Relaxed structures from a DFT study of an ordered monolayer of the aminosilane C11H19NSi (O-H* + R-SiMe2(NMe2) → O-SiMe2R* + HNMe2, R = benzyl) on α-cristobalite SiO2(101) with 4.9 single silanols per nm²; 2.45 molecules per nm², 2 per cell

They can include metastable forms, forms that only their symmetry keeps from distorting, and reference structures, such as a clean host or a free molecule. Many lattices were held, and may come from another functional. Learned potentials proposed many of the starting structures, and made any amorphous part.

A free molecule (11 C, 19 H, 1 N and 1 Si atoms), relaxed in rev-vdW-DF2:
32
pbc="F F F"
C -1.208 -0.671 -3.234
N -0.001 -0.097 -2.657
C 1.203 -0.67 -3.24
Si 0.003 0.419 -0.989
C -1.533 1.445 -0.657
C 1.545 1.436 -0.662
C 0 -1.092 0.184
C -0.002 -0.708 1.634
C 1.2 -0.493 2.329
C 1.201 -0.076 3.66
C -0.005 0.139 4.331
C -1.208 -0.076 3.658
C -1.205 -0.493 2.327
H -1.298 -1.764 -3.049
H -1.213 -0.525 -4.33
H -2.104 -0.18 -2.829
H 1.3 -1.762 -3.047
H 2.101 -0.172 -2.846
H 1.198 -0.533 -4.337
H -1.603 2.285 -1.366
H -2.462 0.859 -0.726
H -1.485 1.861 0.362
H 1.504 1.853 0.357
H 1.619 2.275 -1.372
H 2.471 0.843 -0.734
H 0.887 -1.704 -0.057
H -0.889 -1.701 -0.059
H 2.151 -0.661 1.814
H 2.15 0.08 4.177
H -0.005 0.465 5.373
H -2.159 0.078 4.173
H -2.155 -0.662 1.81

A free molecule (11 C, 19 H, 1 N and 1 Si atoms), relaxed in rev-vdW-DF2:
32
pbc="F F F"
C -1.22 1.035 -3.004
N 0.021 0.424 -2.554
C 0.766 -0.155 -3.661
Si 0.141 -0.236 -0.944
C 1.926 -0.709 -0.615
C -0.959 -1.745 -0.688
C -0.403 1.131 0.264
C -0.243 0.728 1.702
C -1.266 0.044 2.38
C -1.106 -0.363 3.704
C 0.085 -0.096 4.383
C 1.111 0.584 3.725
C 0.947 0.991 2.4
H -1.75 1.51 -2.164
H -1.912 0.304 -3.477
H -1.013 1.822 -3.753
H 0.199 -0.955 -4.186
H 1.005 0.622 -4.412
H 1.716 -0.584 -3.312
H 2.052 -0.962 0.45
H 2.616 0.116 -0.852
H 2.232 -1.591 -1.2
H -2.023 -1.502 -0.846
H -0.692 -2.543 -1.4
H -0.857 -2.154 0.329
H -1.457 1.382 0.058
H 0.197 2.028 0.038
H -2.205 -0.165 1.86
H -1.919 -0.888 4.211
H 0.211 -0.41 5.42
H 2.044 0.808 4.249
H 1.756 1.528 1.895

A free molecule (11 C, 19 H, 1 N and 1 Si atoms), relaxed in rev-vdW-DF2:
32
pbc="F F F"
C 1.566 -1.628 0.635
N 1.065 -0.494 1.393
C 2.128 0.382 1.85
Si -0.592 0.022 1.396
C -1.691 -1.446 1.002
C -1.029 0.738 3.079
C -0.913 1.39 0.1
C -0.552 0.922 -1.278
C -1.506 0.323 -2.116
C -1.151 -0.183 -3.367
C 0.171 -0.103 -3.809
C 1.131 0.496 -2.99
C 0.772 1.001 -1.74
H 2.244 -2.245 1.258
H 0.742 -2.27 0.297
H 2.135 -1.31 -0.263
H 2.828 -0.157 2.519
H 1.722 1.236 2.412
H 2.729 0.785 1.007
H -2.749 -1.153 1.112
H -1.556 -1.806 -0.029
H -1.503 -2.285 1.69
H -2.089 1.041 3.1
H -0.873 -0.006 3.876
H -0.432 1.628 3.328
H -1.975 1.688 0.154
H -0.314 2.274 0.384
H -2.545 0.257 -1.781
H -1.913 -0.64 -4.002
H 0.45 -0.497 -4.788
H 2.167 0.573 -3.327
H 1.531 1.468 -1.105

A free molecule (11 C, 19 H, 1 N and 1 Si atoms), relaxed in rev-vdW-DF2:
32
pbc="F F F"
C 1.372 0.425 2.395
N 0.395 -0.39 1.695
C 0.948 -1.661 1.257
Si -1.068 0.296 1.062
C -1.919 1.316 2.394
C -2.194 -1.089 0.484
C -0.728 1.462 -0.415
C 0.07 0.762 -1.473
C 1.472 0.736 -1.411
C 2.223 0.016 -2.34
C 1.586 -0.696 -3.359
C 0.193 -0.671 -3.442
C -0.555 0.049 -2.509
H 0.931 1.38 2.717
H 2.256 0.656 1.762
H 1.746 -0.093 3.299
H 1.307 -2.247 2.126
H 1.805 -1.528 0.566
H 0.19 -2.262 0.736
H -2.87 1.72 2.011
H -1.311 2.174 2.721
H -2.142 0.702 3.28
H -2.378 -1.817 1.29
H -3.167 -0.668 0.184
H -1.787 -1.629 -0.384
H -1.694 1.822 -0.812
H -0.185 2.345 -0.034
H 1.981 1.292 -0.619
H 3.313 0.013 -2.269
H 2.172 -1.259 -4.089
H -0.316 -1.214 -4.241
H -1.647 0.062 -2.584

A slab (18 C, 32 H, 32 O and 18 Si atoms), relaxed in rev-vdW-DF2 with the first 20 atoms held:
100
Lattice="7.4545 -6.3459 0 5.4021 6.3459 0 0 0 36" pbc="T T F"
H 10.807 -0.359 1
H 7.08 2.814 1
H 5.457 -2.989 1.474
H 1.73 0.184 1.474
O 9.588 -2.071 2.332
O 5.86 1.102 2.332
Si 10.316 -0.631 2.355
Si 6.589 2.542 2.355
Si 5.981 -2.879 2.843
Si 2.254 0.294 2.843
O 9.267 0.518 2.774
O 5.539 3.691 2.774
O 7.454 -3.53 2.898
O 3.727 -0.357 2.898
Si 8.959 -3.156 3.345
O 6.11 -1.333 3.29
Si 5.232 0.017 3.345
O 2.383 1.84 3.29
O 11.533 -0.595 3.414
O 7.806 2.577 3.414
O 5.014 -3.669 3.896
O 1.287 -0.499 3.896
Si 9.106 1.714 3.867
Si 5.377 4.885 3.87
O 9.003 -2.503 4.834
O 5.221 0.652 4.855
O 8.918 1.096 5.358
O 5.177 4.267 5.361
O 7.822 -4.299 6.347
Si 8.481 -2.812 6.339
O 4.041 -1.113 6.413
Si 4.733 0.358 6.382
O 7.374 -1.698 6.764
Si 9.595 1.216 6.837
Si 5.852 4.386 6.842
O 11.082 0.563 6.864
O 3.656 1.469 6.892
O 7.324 3.695 6.87
O 4.335 -3.58 7.311
O 0.638 -0.404 7.288
Si 7.181 -5.401 7.361
O 9.722 -2.7 7.386
Si 3.411 -2.239 7.401
O 6.006 0.447 7.397
Si 7.274 -0.474 7.843
O 8.648 0.394 7.869
Si 3.516 2.733 7.913
O 4.888 3.618 7.903
O 7.094 -4.839 8.898
O 3.4 -1.691 8.928
H 7.924 -4.733 9.399
O 7.116 -1.005 9.377
O 3.199 2.274 9.442
H 6.262 -1.379 9.658
H 10.112 -0.952 9.783
H 6.802 2.393 9.853
H 8.411 1.641 10.01
H 4.389 5.136 10.116
C 7.735 2.395 10.443
H 5.483 -2.889 10.512
Si 3.129 -2.263 10.484
C 10.829 -1.368 10.511
H 8.059 -2.984 10.603
Si 3.03 3.176 10.863
H 6.464 5.407 10.861
H 2.523 0.004 11.248
C 4.849 -2.377 11.264
C 2.057 -0.99 11.333
C 8.689 -3.362 11.428
H 5.237 -1.351 11.418
H 10.727 -0.793 11.444
H 7.495 2.068 11.469
H 8.46 -4.432 11.583
H 10.988 1.385 11.584
H 7.989 -0.729 11.657
H 5.258 2.664 11.835
C 4.214 2.486 12.135
H 4.083 1.401 12.277
H 1.916 -1.222 12.401
C 5.315 -4.499 12.538
C 4.92 -3.152 12.55
C 8.054 -1.225 12.63
C 8.393 -2.587 12.686
H 4.048 2.976 13.109
H 11.083 0.059 13.692
H 7.541 0.557 13.732
C 10.78 1.109 13.72
C 4.59 -2.564 13.78
H 4.303 -1.507 13.813
C 7.795 -0.505 13.797
C 8.47 -3.202 13.945
H 8.714 -4.267 14.008
C 10.45 1.705 14.938
C 4.654 -3.302 14.963
C 7.872 -1.129 15.043
C 8.212 -2.482 15.112
H 4.407 -2.821 15.913
H 10.498 1.127 15.863
H 7.668 -0.564 15.955
H 8.261 -2.986 16.08

A slab (18 C, 32 H, 32 O and 18 Si atoms), relaxed in rev-vdW-DF2 with the first 20 atoms held:
100
Lattice="9.1294 3.173 0 1.6749 9.5189 0 0 0 36" pbc="T T F"
H 7.08 2.814 1
H 3.353 5.987 1
H 7.132 6.53 1.474
H 3.405 9.703 1.474
O 2.133 4.275 2.332
O 7.535 10.621 2.332
Si 6.589 2.542 2.355
Si 2.862 5.715 2.355
O 5.539 3.691 2.774
Si 7.656 6.64 2.843
O 1.812 6.864 2.774
Si 3.929 9.813 2.843
O 9.129 5.989 2.898
O 5.402 9.162 2.898
O 2.383 1.84 3.29
Si 1.505 3.19 3.345
O 7.785 8.186 3.29
Si 6.907 9.536 3.345
O 4.078 5.75 3.414
O 9.481 12.096 3.414
Si 5.374 4.886 3.865
O 6.689 5.844 3.895
Si 1.653 8.06 3.882
O 2.962 9.023 3.894
O 1.581 3.809 4.847
O 6.888 10.197 4.84
O 5.127 4.268 5.347
O 1.473 7.493 5.402
Si 0.897 3.556 6.293
O 9.235 5.301 6.258
O 5.458 8.529 6.294
Si 6.249 9.956 6.316
O 8.988 7.954 6.561
O 3.563 1.634 6.747
Si 5.679 4.494 6.861
O 7.138 3.795 7.027
Si 1.965 7.675 6.954
O 5.879 6.073 7.188
O 3.439 7.034 7.201
Si 8.656 4.273 7.387
Si 5.001 7.426 7.413
O 2.077 9.243 7.383
O 7.452 9.949 7.418
O 2.004 3.593 7.49
Si 8.76 9.045 7.752
Si 3.36 2.777 7.904
O 4.635 3.804 7.899
O 10.042 10.039 7.908
O 8.736 5.048 8.816
O 5.259 7.998 8.928
O 8.395 8.228 9.139
H 8.761 7.321 9.19
H 6.203 8.138 9.161
O 3.184 2.164 9.388
H 6.156 2.206 9.661
H 10.055 11.817 10.015
H 5.972 4.392 10.119
H 2.567 9.225 10.182
H 7.632 10.078 10.308
Si 8.439 4.706 10.444
H 6.403 6.085 10.422
C 7.466 11.143 10.521
C 6.623 5.045 10.716
C 10.7 12.445 10.66
Si 3.99 1.97 10.856
H 1.274 2.952 10.932
H 4.837 9.178 11.008
H 3.865 4.435 11.29
C 9.432 5.955 11.417
H 3.13 7.203 11.414
H 8.075 11.39 11.404
H 8.914 6.925 11.484
C 4.888 10.008 11.731
H 6.336 4.942 11.774
C 3.769 3.52 11.897
H 6.993 8.271 11.875
C 1.645 8.643 12.032
H 3.855 10.255 12.022
C 2.508 7.555 12.243
H 0.485 2.432 12.446
H 2.792 3.55 12.399
H 4.547 3.55 12.679
C 6.766 8.727 12.844
C 5.689 9.623 12.943
H 7.63 3.574 12.987
C 9.991 12.251 13.112
C 2.588 6.927 13.485
H 3.274 6.088 13.624
H 8.389 7.724 13.851
C 7.549 8.416 13.956
C 5.413 10.187 14.199
H 2.892 1.354 14.302
C 10.059 11.617 14.357
C 1.796 7.369 14.548
C 7.267 8.991 15.196
H 9.427 11.966 15.176
C 6.192 9.875 15.314
H 1.855 6.876 15.521
H 7.88 8.75 16.067
H 5.954 10.321 16.282

A slab (18 C, 32 H, 32 O and 18 Si atoms), relaxed in rev-vdW-DF2 with the first 20 atoms held:
100
Lattice="7.4545 -6.3459 0 5.4021 6.3459 0 0 0 36" pbc="T T F"
H 10.807 -0.359 1
H 7.08 2.814 1
H 5.457 -2.989 1.474
H 1.73 0.184 1.474
O 9.588 -2.071 2.332
O 5.86 1.102 2.332
Si 10.316 -0.631 2.355
Si 6.589 2.542 2.355
Si 5.981 -2.879 2.843
Si 2.254 0.294 2.843
O 9.267 0.518 2.774
O 5.539 3.691 2.774
O 7.454 -3.53 2.898
O 3.727 -0.357 2.898
Si 8.959 -3.156 3.345
O 6.11 -1.333 3.29
Si 5.232 0.017 3.345
O 2.383 1.84 3.29
O 11.533 -0.595 3.414
O 7.806 2.577 3.414
O 5.014 -3.667 3.895
O 1.286 -0.499 3.897
Si 9.108 1.714 3.87
Si 5.377 4.884 3.869
O 8.931 -2.49 4.841
O 5.27 0.668 4.835
O 8.944 1.098 5.368
O 5.175 4.247 5.353
Si 4.712 0.391 6.332
O 7.741 -4.249 6.376
Si 8.424 -2.772 6.363
O 4.013 -1.079 6.352
O 3.631 1.542 6.725
Si 5.835 4.391 6.838
O 7.345 -1.666 6.883
Si 9.576 1.254 6.866
O 7.312 3.712 6.898
O 11.05 0.576 6.991
O 0.616 -0.392 7.234
O 4.344 -3.528 7.288
Si 7.182 -5.384 7.398
O 9.695 -2.672 7.375
Si 3.406 -2.197 7.372
O 5.939 0.492 7.397
Si 3.494 2.741 7.828
Si 7.207 -0.403 7.911
O 8.571 0.493 7.892
O 4.86 3.627 7.899
O 7.357 -4.855 8.923
O 3.315 -1.633 8.906
O 3.253 2.163 9.34
H 4.133 -1.356 9.358
O 6.904 -0.845 9.447
H 2.37 1.784 9.512
H 6.456 2.248 9.637
H 10.179 -0.089 9.903
H 11.516 -1.269 9.967
H 8.147 2.007 10.134
C 11.098 -0.366 10.443
C 7.101 1.872 10.449
Si 6.957 -5.339 10.485
H 4.285 0.348 10.548
H 5.479 -3.403 10.568
H 1.559 -0.365 10.707
Si 6.715 0.085 10.854
H 7.112 -3.011 11.121
C 6.292 -3.743 11.235
C 1.06 0.401 11.327
H 6.922 2.509 11.332
C 4.9 -0.058 11.37
H 4.653 -1.125 11.518
H 10.825 -0.63 11.478
H 1.786 1.2 11.549
H 4.236 2.579 11.615
H 8.706 -1.101 11.756
H 9.132 2.654 12.14
C 7.82 -0.615 12.193
H 0.81 -0.072 12.292
C 4.623 0.713 12.634
C 4.312 2.083 12.586
C 5.82 -3.816 12.658
H 7.289 -1.357 12.809
H 8.173 0.183 12.866
C 4.45 -3.784 12.958
H 7.805 -3.928 13.524
C 6.729 -3.914 13.726
H 3.833 3.869 13.7
C 4.081 2.805 13.759
H 4.928 -0.978 13.95
C 4.701 0.09 13.891
C 9.397 2.493 14.276
H 8.323 2.526 14.481
C 6.277 -3.98 15.045
C 4.161 2.175 15.003
C 4.471 0.814 15.062
C 4.908 -3.951 15.327
H 7.002 -4.049 15.86
H 3.979 2.74 15.92
H 4.529 0.307 16.028
H 9.959 2.346 16.36

A slab (8 H, 32 O and 16 Si atoms), relaxed in rev-vdW-DF2 with the first 20 atoms held:
56
Lattice="7.4545 -6.3459 0 5.4021 6.3459 0 0 0 36" pbc="T T F"
H 10.807 -0.359 1
H 7.08 2.814 1
H 5.457 -2.989 1.474
H 1.73 0.184 1.474
O 9.588 -2.071 2.332
O 5.86 1.102 2.332
Si 10.316 -0.631 2.355
Si 6.589 2.542 2.355
Si 5.981 -2.879 2.843
Si 2.254 0.294 2.843
O 9.267 0.518 2.774
O 5.539 3.691 2.774
O 7.454 -3.53 2.898
O 3.727 -0.357 2.898
Si 8.959 -3.156 3.345
O 6.11 -1.333 3.29
Si 5.232 0.017 3.345
O 2.383 1.84 3.29
O 11.533 -0.595 3.414
O 7.806 2.577 3.414
O 5.014 -3.67 3.895
O 1.287 -0.497 3.895
Si 9.106 1.714 3.879
Si 5.378 4.886 3.879
O 8.967 -2.505 4.837
O 5.248 0.67 4.834
O 8.909 1.137 5.391
O 5.179 4.305 5.389
O 7.502 -4.174 6.279
Si 8.28 -2.739 6.287
O 3.77 -1.002 6.264
Si 4.551 0.433 6.277
O 7.246 -1.525 6.616
O 3.512 1.645 6.593
Si 9.384 1.347 6.943
Si 5.655 4.512 6.942
O 10.855 0.712 7.205
O 7.131 3.884 7.201
O 4.132 -3.423 7.323
O 0.397 -0.259 7.32
Si 7.006 -5.221 7.441
O 9.441 -2.692 7.434
Si 3.279 -2.041 7.434
O 5.705 0.483 7.429
Si 7.019 -0.41 7.791
Si 3.295 2.746 7.783
O 8.312 0.576 7.901
O 4.591 3.728 7.901
O 7.242 -4.526 8.912
O 3.517 -1.325 8.896
H 8.167 -4.551 9.241
H 4.435 -1.368 9.243
O 6.625 -1.146 9.208
O 2.913 1.979 9.187
H 3.264 1.076 9.322
H 7.027 -2.013 9.404
